Relaxed structures: MgZr3N

In MgZr3N, every N atom was replaced by C, O, P or As. Each began in the structure of MgZr3N, and the atoms and the lattice relaxed within its symmetry.

MgZr3N (Pm-3m), relaxed in MS-PBEl (VASP):
{"group": "Pm-3m", "cell": {"a": 4.524}, "sites": [["Mg", "1a", 0, 0, 0], ["N", "1b", 0.5, 0.5, 0.5], ["Zr", "3c", 0, 0.5, 0.5]]}

MgZr3N (Pm-3m), relaxed in WC (SIESTA):
{"group": "Pm-3m", "cell": {"a": 4.498}, "sites": [["Mg", "1a", 0, 0, 0], ["N", "1b", 0.5, 0.5, 0.5], ["Zr", "3c", 0, 0.5, 0.5]]}

MgZr3C (Pm-3m), relaxed in HSE06 (our DFT code):
{"group": "Pm-3m", "cell": {"a": 4.579}, "sites": [["C", "1b", 0.5, 0.5, 0.5], ["Mg", "1a", 0, 0, 0], ["Zr", "3c", 0, 0.5, 0.5]]}

MgZr3O (Pm-3m), relaxed in LDA (our DFT code):
{"group": "Pm-3m", "cell": {"a": 4.424}, "sites": [["Mg", "1a", 0, 0, 0], ["O", "1b", 0.5, 0.5, 0.5], ["Zr", "3c", 0, 0.5, 0.5]]}

MgZr3O (Pm-3m), relaxed in MS-PBEl (VASP):
{"group": "Pm-3m", "cell": {"a": 4.514}, "sites": [["Mg", "1a", 0, 0, 0], ["O", "1b", 0.5, 0.5, 0.5], ["Zr", "3c", 0, 0.5, 0.5]]}

MgZr3O (Pm-3m), relaxed in HSE06 (our DFT code):
{"group": "Pm-3m", "cell": {"a": 4.49}, "sites": [["Mg", "1a", 0, 0, 0], ["O", "1b", 0.5, 0.5, 0.5], ["Zr", "3c", 0, 0.5, 0.5]]}

MgZr3O (Pm-3m), relaxed in WC (SIESTA):
{"group": "Pm-3m", "cell": {"a": 4.483}, "sites": [["Mg", "1a", 0, 0, 0], ["O", "1b", 0.5, 0.5, 0.5], ["Zr", "3c", 0, 0.5, 0.5]]}

MgZr3P (Pm-3m), unstable to distortion according to a learned potential, relaxed in LDA (our DFT code):
{"group": "Pm-3m", "cell": {"a": 4.834}, "sites": [["Mg", "1a", 0, 0, 0], ["P", "1b", 0.5, 0.5, 0.5], ["Zr", "3c", 0, 0.5, 0.5]]}

MgZr3P (Pm-3m), unstable to distortion according to a learned potential, relaxed in MS-PBEl (VASP):
{"group": "Pm-3m", "cell": {"a": 4.911}, "sites": [["Mg", "1a", 0, 0, 0], ["P", "1b", 0.5, 0.5, 0.5], ["Zr", "3c", 0, 0.5, 0.5]]}

MgZr3P (Pm-3m), unstable to distortion according to a learned potential, relaxed in HSE06 (our DFT code):
{"group": "Pm-3m", "cell": {"a": 4.888}, "sites": [["Mg", "1a", 0, 0, 0], ["P", "1b", 0.5, 0.5, 0.5], ["Zr", "3c", 0, 0.5, 0.5]]}

MgZr3P (Pm-3m), unstable to distortion according to a learned potential, relaxed in WC (SIESTA):
{"group": "Pm-3m", "cell": {"a": 4.88}, "sites": [["Mg", "1a", 0, 0, 0], ["P", "1b", 0.5, 0.5, 0.5], ["Zr", "3c", 0, 0.5, 0.5]]}

MgZr3As (Pm-3m), unstable to distortion according to a learned potential, relaxed in LDA (our DFT code):
{"group": "Pm-3m", "cell": {"a": 4.949}, "sites": [["As", "1b", 0.5, 0.5, 0.5], ["Mg", "1a", 0, 0, 0], ["Zr", "3c", 0, 0.5, 0.5]]}

MgZr3As (Pm-3m), unstable to distortion according to a learned potential, relaxed in MS-PBEl (VASP):
{"group": "Pm-3m", "cell": {"a": 5.027}, "sites": [["As", "1b", 0.5, 0.5, 0.5], ["Mg", "1a", 0, 0, 0], ["Zr", "3c", 0, 0.5, 0.5]]}

MgZr3As (Pm-3m), unstable to distortion according to a learned potential, relaxed in WC (SIESTA):
{"group": "Pm-3m", "cell": {"a": 5.007}, "sites": [["As", "1b", 0.5, 0.5, 0.5], ["Mg", "1a", 0, 0, 0], ["Zr", "3c", 0, 0.5, 0.5]]}
